Relaxed structures: Fm-3m Pt(111) on P-421m AgYTe2(001)

15 cells of Pt(111) on 2 of AgYTe2(001), with [31-4] along [110]; the film is strained by +2.4% and −1.5% in the plane and −0.5% along its normal. The learned potential PET-MAD placed the film on the substrate, for up to three pairs of terminations. DFT then relaxed up to 6 Å on each side of the interface, with the rest of the substrate held and the rest of the film rigid, and the same atoms of each slab alone.

The interface (Ag20Pt90Te40Y20), relaxed in r2SCAN+rVV10:
170
Lattice="7.1244 7.1244 0 -7.1244 7.1244 0 0 0 48" pbc="T T F"
Te -2.014 5.587 6.718
Te 5.11 5.587 6.718
Te -5.106 8.677 6.719
Te 2.019 8.677 6.719
Y -0.002 3.567 7.578
Y -0.002 10.691 7.578
Ag 0.001 0.004 8.079
Ag -3.565 3.57 8.072
Ag 3.559 3.57 8.072
Ag 0.001 7.128 8.079
Y -3.561 7.126 8.883
Y 3.564 7.126 8.883
Te -1.515 2.054 9.548
Te 1.514 5.077 9.549
Te -1.515 9.178 9.548
Te 1.514 12.202 9.549
Te -2.12 5.682 11.415
Te 5.004 5.682 11.415
Te -5.004 8.566 11.415
Te 2.12 8.566 11.415
Y 0 3.562 11.801
Y 0 10.687 11.801
Ag 0 0 12.739
Ag -3.562 3.562 12.739
Ag 3.562 3.562 12.739
Ag 0 7.124 12.739
Y -3.562 7.124 13.676
Y 3.562 7.124 13.676
Te -1.442 2.12 14.063
Te 1.442 5.004 14.063
Te -1.442 9.245 14.063
Te 1.442 12.129 14.063
Te -2.12 5.682 16.049
Te 5.004 5.682 16.049
Te -5.004 8.566 16.049
Te 2.12 8.566 16.049
Y 0 3.562 16.435
Y 0 10.687 16.435
Ag 0 0 17.372
Ag -3.562 3.562 17.372
Ag 3.562 3.562 17.372
Ag 0 7.124 17.372
Y -3.562 7.124 18.31
Y 3.562 7.124 18.31
Te -1.442 2.12 18.696
Te 1.442 5.004 18.696
Te -1.442 9.245 18.696
Te 1.442 12.129 18.696
Te -2.12 5.682 20.682
Te 5.004 5.682 20.682
Te -5.004 8.566 20.682
Te 2.12 8.566 20.682
Y 0 3.562 21.069
Y 0 10.687 21.069
Ag 0 0 22.006
Ag -3.562 3.562 22.006
Ag 3.562 3.562 22.006
Ag 0 7.124 22.006
Y -3.562 7.124 22.944
Y 3.562 7.124 22.944
Te -1.437 2.104 23.29
Te 1.434 5.012 23.326
Te -1.452 9.209 23.298
Te 1.437 12.161 23.263
Te -2.314 5.517 25.339
Te 4.878 5.553 25.312
Te -4.991 8.594 25.347
Te 2.293 8.727 25.347
Y -0.002 10.699 25.504
Y -0.043 3.563 25.611
Ag -0.158 7.329 25.63
Ag 0.078 13.953 26.17
Ag -3.257 3.489 27.465
Ag 2.814 3.12 27.556
Te 1.019 5.494 27.702
Y -3.651 7.016 27.684
Y 3.629 7.095 27.655
Te -1.442 9.186 27.716
Te -0.925 1.807 27.903
Te 1.295 11.885 27.91
Pt 2.217 4.585 29.904
Pt -4.922 8.857 29.945
Pt 4.478 8.899 29.921
Pt -2.567 10.309 29.897
Pt 2.157 10.291 29.944
Pt -0.174 0.306 30.033
Pt -2.582 4.638 29.971
Pt -0.216 6.034 29.967
Pt 4.547 6.04 30.018
Pt 2.157 7.475 30.031
Pt -0.19 8.842 30.006
Pt -0.267 11.785 30.04
Pt -0.173 3.232 30.053
Pt -4.906 6.098 30.071
Pt -2.534 7.448 30.117
Pt 2.965 3.214 32.209
Pt 2.951 8.907 32.239
Pt 0.576 1.759 32.3
Pt -1.805 3.176 32.299
Pt -4.189 4.602 32.301
Pt 0.582 4.586 32.277
Pt -1.785 5.987 32.296
Pt 2.919 6.028 32.297
Pt -4.188 7.461 32.328
Pt 0.535 7.467 32.302
Pt 5.288 7.476 32.304
Pt -1.816 8.921 32.333
Pt 0.582 10.3 32.282
Pt -1.784 11.726 32.281
Pt 0.539 13.191 32.325
Pt -1.033 1.755 34.537
Pt 1.352 3.188 34.51
Pt -1.027 4.604 34.538
Pt 3.71 4.608 34.506
Pt -3.411 6.023 34.528
Pt 1.33 6.031 34.517
Pt -5.79 7.456 34.536
Pt -1.055 7.458 34.533
Pt 3.692 7.467 34.52
Pt -3.421 8.903 34.52
Pt 1.333 8.877 34.517
Pt -1.025 10.317 34.543
Pt 3.712 10.293 34.515
Pt 1.34 11.733 34.519
Pt -1.058 13.159 34.542
Pt -0.263 0.333 36.748
Pt -0.263 3.182 36.748
Pt -2.638 4.607 36.748
Pt 2.112 4.607 36.748
Pt -5.012 6.032 36.748
Pt -0.263 6.032 36.748
Pt 4.487 6.032 36.748
Pt -2.638 7.457 36.748
Pt 2.112 7.457 36.748
Pt -5.012 8.882 36.748
Pt -0.263 8.882 36.748
Pt 4.487 8.882 36.748
Pt -2.638 10.307 36.748
Pt 2.112 10.307 36.748
Pt -0.263 11.732 36.748
Pt 0.516 1.76 38.983
Pt -1.859 3.184 38.983
Pt 2.891 3.184 38.983
Pt -4.234 4.609 38.983
Pt 0.516 4.609 38.983
Pt -1.859 6.034 38.983
Pt 2.891 6.034 38.983
Pt -4.234 7.459 38.983
Pt 0.516 7.459 38.983
Pt 5.265 7.459 38.983
Pt -1.859 8.884 38.983
Pt 2.891 8.884 38.983
Pt 0.516 10.309 38.983
Pt -1.859 11.734 38.983
Pt 0.516 13.159 38.983
Pt -1.079 1.764 41.259
Pt 1.296 3.188 41.259
Pt -1.079 4.613 41.259
Pt 3.671 4.613 41.259
Pt -3.454 6.038 41.259
Pt 1.296 6.038 41.259
Pt -5.828 7.463 41.259
Pt -1.079 7.463 41.259
Pt 3.671 7.463 41.259
Pt -3.454 8.888 41.259
Pt 1.296 8.888 41.259
Pt -1.079 10.313 41.259
Pt 3.671 10.313 41.259
Pt 1.296 11.738 41.259
Pt -1.079 13.163 41.259

The strained slab of Fm-3m Pt(111) alone (Pt90), relaxed in r2SCAN+rVV10:
90
Lattice="7.1244 7.1244 0 -7.1244 7.1244 0 0 0 25.6" pbc="T T F"
Pt -0.183 0.325 7.212
Pt -0.183 3.174 7.213
Pt -2.557 4.599 7.212
Pt 2.192 4.599 7.213
Pt -4.933 6.024 7.212
Pt -0.183 6.024 7.213
Pt 4.567 6.025 7.212
Pt -2.558 7.448 7.213
Pt 2.192 7.449 7.213
Pt -4.932 8.874 7.212
Pt -0.183 8.874 7.213
Pt 4.567 8.873 7.212
Pt -2.558 10.299 7.213
Pt 2.192 10.299 7.213
Pt -0.183 11.724 7.212
Pt 0.557 1.747 9.479
Pt -1.818 3.172 9.479
Pt 2.932 3.172 9.479
Pt -4.192 4.598 9.479
Pt 0.557 4.597 9.479
Pt -1.817 6.022 9.479
Pt 2.932 6.022 9.479
Pt -4.193 7.447 9.479
Pt 0.557 7.447 9.479
Pt 5.306 7.447 9.479
Pt -1.818 8.872 9.479
Pt 2.931 8.872 9.479
Pt 0.557 10.297 9.479
Pt -1.818 11.722 9.478
Pt 0.557 13.147 9.479
Pt -1.046 1.746 11.699
Pt 1.329 3.171 11.699
Pt -1.046 4.596 11.699
Pt 3.704 4.596 11.699
Pt -3.42 6.021 11.699
Pt 1.329 6.021 11.699
Pt -5.795 7.446 11.699
Pt -1.045 7.446 11.699
Pt 3.704 7.446 11.699
Pt -3.42 8.871 11.699
Pt 1.329 8.871 11.699
Pt -1.046 10.296 11.699
Pt 3.704 10.296 11.699
Pt 1.329 11.721 11.699
Pt -1.046 13.146 11.699
Pt -0.282 0.322 13.916
Pt -0.282 3.172 13.916
Pt -2.656 4.596 13.916
Pt 2.093 4.596 13.916
Pt -5.031 6.021 13.916
Pt -0.282 6.021 13.916
Pt 4.468 6.021 13.916
Pt -2.656 7.446 13.916
Pt 2.093 7.446 13.916
Pt -5.031 8.871 13.916
Pt -0.282 8.871 13.916
Pt 4.468 8.871 13.916
Pt -2.656 10.296 13.916
Pt 2.093 10.296 13.916
Pt -0.282 11.721 13.916
Pt 0.497 1.749 16.151
Pt -1.878 3.174 16.151
Pt 2.872 3.174 16.151
Pt -4.253 4.599 16.151
Pt 0.497 4.599 16.151
Pt -1.878 6.024 16.151
Pt 2.872 6.024 16.151
Pt -4.253 7.449 16.151
Pt 0.497 7.449 16.151
Pt 5.247 7.448 16.151
Pt -1.878 8.873 16.151
Pt 2.872 8.873 16.151
Pt 0.497 10.298 16.151
Pt -1.878 11.723 16.151
Pt 0.497 13.148 16.151
Pt -1.098 1.753 18.427
Pt 1.277 3.178 18.427
Pt -1.098 4.603 18.427
Pt 3.652 4.603 18.427
Pt -3.473 6.028 18.427
Pt 1.277 6.027 18.427
Pt 6.027 6.027 18.427
Pt -5.847 7.452 18.427
Pt -1.098 7.452 18.427
Pt 3.652 7.452 18.427
Pt -3.473 8.877 18.427
Pt 1.277 8.877 18.427
Pt -1.098 10.302 18.427
Pt 3.652 10.302 18.427
Pt 1.277 11.727 18.427
